Relaxed structures: Pb3Ga3Ge2SbO14

One point defect at a time was put into Pb3Ga3Ge2SbO14: Ga vacancy; Sb-on-Ga antisite. The perfect cell has 46 atoms. Its lattice was held, and the atoms relaxed.

A neutral Ga vacancy in Pb3Ga3Ge2SbO14 (P321), 46-atom cell, spin-polarized, relaxed in HSE06:
45
Lattice="8.4821 0 0 -4.241 7.3457 0 0 0 10.2596" pbc="T T T"
Pb 3.676 0.264 0.131
O 3.882 2.546 0.994
O 4.221 5.715 0.994
O 1.642 0.584 1.147
O 7.652 1.202 1.141
O 0.688 3.453 1.561
O 0.148 6.388 2.143
O -1.796 4.335 2.342
Ga 0.776 1.707 2.415
Ge -0.071 4.722 2.509
Ga 5.185 5.418 2.546
Ge 3.916 2.534 2.74
O 5.218 1.625 3.414
O 4.097 4.163 3.4
O 2.343 2.273 3.499
O -3.001 6.654 3.805
O -0.286 1.47 3.927
O 0.425 4.475 4.197
O 2.546 6.222 4.438
Pb 0.242 7.08 4.494
Pb 6.651 2.887 4.833
Pb 2.5 4.168 4.987
Sb 4.195 7.245 5.13
O 3.878 2.811 6.019
O 7.13 0.922 6.234
O 1.406 0.583 6.255
O 4.22 5.666 6.305
O 1.107 3.566 6.725
O 0.868 6.357 7.02
O -1.474 4.675 7.218
Ga 1.198 1.813 7.541
Ge 0.213 4.865 7.59
Ga 6.369 0.173 7.727
Ge 4.151 2.651 7.743
Ga -3.053 5.532 7.67
O 5.415 1.624 8.354
O 2.701 2.134 8.59
O 4.447 4.17 8.582
O -0.042 1.596 8.882
O -2.687 6.692 9.036
O 2.878 6.614 9.156
O 0.504 4.596 9.302
Pb 2.69 4.311 10.135
Sb 0.136 0.051 10.181
Pb -1.399 3.039 10.184

A neutral Ga vacancy in Pb3Ga3Ge2SbO14 (P321), 46-atom cell, spin-polarized, relaxed in PBEsol:
45
Lattice="8.4368 0 0 -4.2184 7.3065 0 0 0 10.2683" pbc="T T T"
Pb 3.683 0.233 0.106
O 3.941 2.519 0.983
O 4.153 5.682 1.043
O 1.657 0.541 1.204
O 7.623 1.259 1.189
O 0.795 3.481 1.549
O 0.177 6.421 2.135
O -1.759 4.32 2.253
Ga 0.81 1.732 2.423
Ge -0.031 4.74 2.486
Ga 5.198 5.432 2.542
Ge 3.968 2.517 2.741
O 5.28 1.599 3.418
O 2.385 2.247 3.522
O 4.178 4.14 3.454
O -2.914 6.619 3.863
O -0.214 1.527 3.977
O 0.376 4.475 4.211
O 2.497 6.235 4.3
Pb 0.211 7.073 4.53
Pb 6.617 2.954 4.856
Pb 2.512 4.162 5.009
Sb 4.109 7.192 5.096
O 3.89 2.681 6.022
O 7.072 0.957 6.241
O 4.023 5.563 6.275
O 1.342 0.314 6.451
O 1.027 3.459 6.7
O 0.92 6.271 6.958
O -1.528 4.71 7.061
Ga 1.178 1.753 7.575
Ge 0.154 4.815 7.555
Ga -3.062 5.649 7.579
Ga 6.349 0.159 7.742
Ge 4.156 2.656 7.763
O 5.376 1.578 8.441
O 2.676 2.147 8.626
O 4.487 4.191 8.571
O -0.109 1.568 8.88
O -2.65 6.65 9.086
O 2.824 6.549 9.197
O 0.36 4.569 9.287
Pb 2.632 4.262 10.142
Sb 0.122 0.052 10.229
Pb -1.5 3.059 10.173

A neutral Ga vacancy in Pb3Ga3Ge2SbO14 (P321), 46-atom cell, spin-polarized, relaxed in r2SCAN:
45
Lattice="8.4584 0 0 -4.2292 7.3252 0 0 0 10.2578" pbc="T T T"
Pb 3.695 0.233 0.113
O 3.94 2.527 0.988
O 4.214 5.696 1.009
O 1.658 0.583 1.15
O 7.638 1.22 1.172
O 0.746 3.468 1.563
O 0.154 6.402 2.145
O -1.77 4.32 2.32
Ga 0.804 1.715 2.417
Ge -0.044 4.73 2.506
Ga 5.192 5.412 2.544
Ge 3.943 2.517 2.739
O 5.252 1.614 3.42
O 4.121 4.149 3.413
O 2.371 2.228 3.496
O -2.964 6.639 3.817
O -0.245 1.515 3.948
O 0.408 4.48 4.209
O 2.522 6.259 4.353
Pb 0.194 7.096 4.524
Pb 6.635 2.933 4.849
Pb 2.517 4.194 5.014
Sb 4.153 7.234 5.102
O 3.885 2.736 6.02
O 7.104 0.943 6.241
O 1.38 0.458 6.335
O 4.118 5.613 6.272
O 1.061 3.511 6.723
O 0.914 6.297 6.982
O -1.504 4.705 7.125
Ga 1.185 1.78 7.552
Ge 0.177 4.839 7.571
Ga -3.072 5.567 7.62
Ga 6.36 0.163 7.73
Ge 4.148 2.641 7.753
O 5.395 1.595 8.389
O 2.686 2.13 8.603
O 4.459 4.17 8.564
O -0.073 1.588 8.881
O -2.68 6.669 9.033
O 2.851 6.583 9.172
O 0.404 4.594 9.294
Pb 2.647 4.28 10.148
Sb 0.134 0.054 10.194
Pb -1.474 3.041 10.185

A neutral Sb-on-Ga antisite in Pb3Ga3Ge2SbO14 (P321), 46-atom cell, relaxed in HSE06:
46
Lattice="8.4821 0 0 -4.241 7.3457 0 0 0 10.2596" pbc="T T T"
O 4.204 2.389 0.898
O 1.663 0.754 1.032
O 4.21 5.879 1.107
O 7.708 1.312 1.286
O -1.75 4.517 1.92
O 0.946 3.673 1.998
Sb 2 7.263 2.273
Ga 0.994 1.831 2.451
Ga 5.235 5.4 2.543
O 0.057 6.506 2.532
Ge 4.16 2.422 2.616
Ge -0.209 4.779 2.725
O 5.503 1.466 3.274
O 4.352 3.999 3.348
O 2.691 1.854 3.382
O -2.858 6.576 3.89
O 2.806 6.555 3.928
O -0.034 1.613 3.999
O -0.291 4.642 4.437
Pb -0.739 7.297 4.909
Pb 6.703 3.004 5.14
Pb 2.532 4.105 5.066
Sb 4.236 7.33 5.084
O 4.042 2.516 6.06
O 4.116 5.711 6.207
O 1.483 0.559 6.261
O 7.25 0.884 6.327
O 0.85 3.437 6.886
O 0.871 6.262 7.006
O -1.589 4.794 7.054
Ga 1.157 1.767 7.611
Ge 0.075 4.837 7.639
Ga 5.289 5.515 7.627
Ga 6.364 0.069 7.719
Ge 4.208 2.52 7.765
O 5.439 1.492 8.458
O 4.46 4.093 8.506
O 2.744 1.961 8.579
O -0.047 1.634 8.981
O -2.773 6.683 8.981
O 2.892 6.618 9.2
O 0.155 4.719 9.364
Pb -1.634 3.173 10.089
Sb 0.144 0.116 10.198
Pb 3.597 0.27 10.157
Pb 2.567 4.328 10.178

A neutral Sb-on-Ga antisite in Pb3Ga3Ge2SbO14 (P321), 46-atom cell, relaxed in PBEsol:
46
Lattice="8.4368 0 0 -4.2184 7.3065 0 0 0 10.2683" pbc="T T T"
O 4.225 2.395 0.9
O 1.672 0.71 1.064
O 4.137 5.818 1.13
O 7.654 1.329 1.292
O 0.978 3.662 1.943
O -1.766 4.425 1.947
Sb 2.006 7.22 2.27
Ga 0.986 1.82 2.447
O -0.006 6.503 2.419
Ge 4.139 2.415 2.633
Ga 5.201 5.378 2.56
Ge -0.194 4.763 2.689
O 5.464 1.44 3.337
O 2.656 1.863 3.414
O 4.336 3.986 3.411
O -2.822 6.538 3.914
O -0.059 1.624 3.99
O 2.759 6.477 3.966
O -0.173 4.652 4.421
Pb -0.681 7.265 4.929
Pb 6.628 3.027 5.107
Pb 2.448 4.091 5.051
Sb 4.206 7.3 5.099
O 4.088 2.451 6.05
O 1.505 0.526 6.293
O 7.217 0.967 6.344
O 4.006 5.703 6.273
O 0.835 3.427 6.876
O 0.876 6.256 6.947
O -1.588 4.817 6.967
Ga 1.138 1.76 7.618
Ge 0.061 4.843 7.629
Ga -3.177 5.508 7.625
Ga 6.367 0.061 7.715
Ge 4.207 2.483 7.768
O 5.407 1.434 8.533
O 4.512 4.052 8.541
O 2.716 1.986 8.606
O -0.076 1.63 8.986
O -2.706 6.637 9.007
O 2.883 6.53 9.197
O 0.114 4.77 9.369
Pb -1.712 3.155 10.095
Sb 0.148 0.102 10.209
Pb 3.624 0.188 10.164
Pb 2.539 4.229 10.165

A neutral Sb-on-Ga antisite in Pb3Ga3Ge2SbO14 (P321), 46-atom cell, relaxed in r2SCAN:
46
Lattice="8.4584 0 0 -4.2292 7.3252 0 0 0 10.2578" pbc="T T T"
O 4.21 2.401 0.894
O 1.674 0.742 1.039
O 4.205 5.835 1.102
O 7.685 1.304 1.303
O 0.961 3.665 1.978
O -1.755 4.453 1.959
Sb 1.991 7.235 2.261
Ga 0.992 1.822 2.449
O 0.014 6.502 2.488
Ge 4.146 2.422 2.618
Ga 5.219 5.383 2.553
Ge -0.198 4.768 2.717
O 5.485 1.458 3.282
O 2.676 1.851 3.39
O 4.328 3.995 3.369
O 2.777 6.528 3.936
O -2.844 6.558 3.895
O -0.036 1.627 3.998
O -0.218 4.643 4.437
Pb -0.706 7.289 4.93
Pb 6.663 3.021 5.121
Pb 2.473 4.098 5.056
Sb 4.219 7.318 5.084
O 4.054 2.476 6.049
O 4.067 5.706 6.226
O 1.487 0.552 6.272
O 7.225 0.921 6.327
O 0.833 3.43 6.891
O -1.588 4.817 7.005
O 0.883 6.249 6.982
Ga 1.15 1.764 7.616
Ge 0.064 4.841 7.635
Ga 5.271 5.511 7.617
Ga 6.365 0.067 7.713
Ge 4.207 2.5 7.758
O 5.428 1.469 8.48
O 4.482 4.072 8.507
O 2.735 1.966 8.583
O -0.052 1.637 8.988
O -2.738 6.66 8.98
O 2.897 6.579 9.185
O 0.117 4.752 9.366
Pb 3.613 0.216 10.148
Pb -1.681 3.168 10.094
Sb 0.153 0.107 10.197
Pb 2.556 4.27 10.171
